Relaxed structures: ScZrRh6

In ScZrRh6, every Rh atom was replaced by Cu, Pd or Au. Each began in the structure of ScZrRh6, and the atoms and the lattice relaxed within its symmetry.

ScZrRh6 (P4/mmm), relaxed in r2SCAN+SOC:
{"group": "P4/mmm", "cell": {"a": 5.538, "c": 3.911}, "sites": [["Rh", "2f", 0, 0.5, 0], ["Rh", "4k", 0.2487, 0.2487, 0.5], ["Sc", "1a", 0, 0, 0], ["Zr", "1c", 0.5, 0.5, 0]]}

ScZrCu6 (P4/mmm), unstable to distortion according to a learned potential, relaxed in PBEsol:
{"group": "P4/mmm", "cell": {"a": 5.479, "c": 3.804}, "sites": [["Cu", "2f", 0, 0.5, 0], ["Cu", "4k", 0.2487, 0.2487, 0.5], ["Sc", "1a", 0, 0, 0], ["Zr", "1c", 0.5, 0.5, 0]]}

ScZrCu6 (P4/mmm), unstable to distortion according to a learned potential, relaxed in r2SCAN+SOC:
{"group": "P4/mmm", "cell": {"a": 5.518, "c": 3.828}, "sites": [["Cu", "2f", 0, 0.5, 0], ["Cu", "4k", 0.2486, 0.2486, 0.5], ["Sc", "1a", 0, 0, 0], ["Zr", "1c", 0.5, 0.5, 0]]}

ScZrPd6 (P4/mmm), relaxed in PBEsol:
{"group": "P4/mmm", "cell": {"a": 5.586, "c": 3.964}, "sites": [["Pd", "2f", 0, 0.5, 0], ["Pd", "4k", 0.2503, 0.2503, 0.5], ["Sc", "1a", 0, 0, 0], ["Zr", "1c", 0.5, 0.5, 0]]}

ScZrPd6 (P4/mmm), relaxed in r2SCAN+SOC:
{"group": "P4/mmm", "cell": {"a": 5.629, "c": 3.992}, "sites": [["Pd", "2f", 0, 0.5, 0], ["Pd", "4k", 0.2504, 0.2504, 0.5], ["Sc", "1a", 0, 0, 0], ["Zr", "1c", 0.5, 0.5, 0]]}

ScZrAu6 (P4/mmm), unstable to distortion according to a learned potential, relaxed in PBEsol:
{"group": "P4/mmm", "cell": {"a": 5.935, "c": 4.098}, "sites": [["Au", "2f", 0, 0.5, 0], ["Au", "4k", 0.25, 0.25, 0.5], ["Sc", "1a", 0, 0, 0], ["Zr", "1c", 0.5, 0.5, 0]]}

ScZrAu6 (P4/mmm), unstable to distortion according to a learned potential, relaxed in r2SCAN+SOC:
{"group": "P4/mmm", "cell": {"a": 5.961, "c": 4.14}, "sites": [["Au", "2f", 0, 0.5, 0], ["Au", "4k", 0.25, 0.25, 0.5], ["Sc", "1a", 0, 0, 0], ["Zr", "1c", 0.5, 0.5, 0]]}

ScZrAu6 (P4/mmm), held on the lattice of ScZrRh6, relaxed in r2SCAN:
{"group": "P4/mmm", "cell": {"a": 5.537, "c": 3.911}, "sites": [["Au", "2f", 0, 0.5, 0], ["Au", "4k", 0.248, 0.248, 0.5], ["Sc", "1a", 0, 0, 0], ["Zr", "1c", 0.5, 0.5, 0]]}

ScZrAu6 (P4/mmm), held on the lattice of ScZrRh6, relaxed in PBEsol:
{"group": "P4/mmm", "cell": {"a": 5.503, "c": 3.885}, "sites": [["Au", "2f", 0, 0.5, 0], ["Au", "4k", 0.2481, 0.2481, 0.5], ["Sc", "1a", 0, 0, 0], ["Zr", "1c", 0.5, 0.5, 0]]}

ScZrAu6 (P4/mmm), held on the lattice of ScZrRh6, relaxed in r2SCAN+SOC:
{"group": "P4/mmm", "cell": {"a": 5.538, "c": 3.911}, "sites": [["Au", "2f", 0, 0.5, 0], ["Au", "4k", 0.248, 0.248, 0.5], ["Sc", "1a", 0, 0, 0], ["Zr", "1c", 0.5, 0.5, 0]]}
